Relaxed crystal structures

Ta2FePtSn2 (P-4m2), relaxed in r2SCAN:
{"group": "P-4m2", "cell": {"a": 4.277, "c": 6.166}, "sites": [["Fe", "1a", 0, 0, 0], ["Pt", "1c", 0.5, 0.5, 0.5], ["Ta", "2g", 0, 0.5, 0.2348], ["Sn", "2g", 0, 0.5, 0.7639]]}

Ta3Co2PtSn3 (Imm2), relaxed in r2SCAN:
{"group": "Imm2", "cell": {"a": 4.266, "b": 12.758, "c": 6.061}, "sites": [["Pt", "2a", 0, 0, 0], ["Co", "4d", 0, 0.3322, 0.0055], ["Ta", "2b", 0, 0.5, 0.2397], ["Ta", "4d", 0, 0.1711, 0.2592], ["Sn", "2b", 0, 0.5, 0.7688], ["Sn", "4d", 0, 0.1726, 0.7447]]}

Ta2OsPtSn2 (P-4m2), no spin, relaxed in r2SCAN:
{"group": "P-4m2", "cell": {"a": 4.392, "c": 6.237}, "sites": [["Os", "1a", 0, 0, 0], ["Pt", "1c", 0.5, 0.5, 0.5], ["Ta", "2g", 0, 0.5, 0.2432], ["Sn", "2g", 0, 0.5, 0.7513]]}

Hf3Ni2PtSn3 (Imm2), relaxed in r2SCAN:
{"group": "Imm2", "cell": {"a": 4.364, "b": 13.077, "c": 6.189}, "sites": [["Pt", "2a", 0, 0, 0], ["Ni", "4d", 0, 0.3326, 0.0012], ["Hf", "2b", 0, 0.5, 0.2432], ["Hf", "4d", 0, 0.1695, 0.2545], ["Sn", "2b", 0, 0.5, 0.7636], ["Sn", "4d", 0, 0.1712, 0.7444]]}

Ta2FePtSn2 (R3m), no spin, relaxed in r2SCAN:
{"group": "R3m", "cell": {"a": 4.31, "c": 21.026}, "sites": [["Fe", "3a", 0, 0, 0], ["Pt", "3a", 0, 0, 0.4949], ["Ta", "3a", 0, 0, 0.1155], ["Ta", "3a", 0, 0, 0.6269], ["Sn", "3a", 0, 0, 0.3659], ["Sn", "3a", 0, 0, 0.8781]]}

Ta2FePtSn2 (R3m), relaxed in r2SCAN:
{"group": "R3m", "cell": {"a": 4.31, "c": 21.026}, "sites": [["Fe", "3a", 0, 0, 0], ["Pt", "3a", 0, 0, 0.4949], ["Ta", "3a", 0, 0, 0.1155], ["Ta", "3a", 0, 0, 0.6269], ["Sn", "3a", 0, 0, 0.3659], ["Sn", "3a", 0, 0, 0.8781]]}
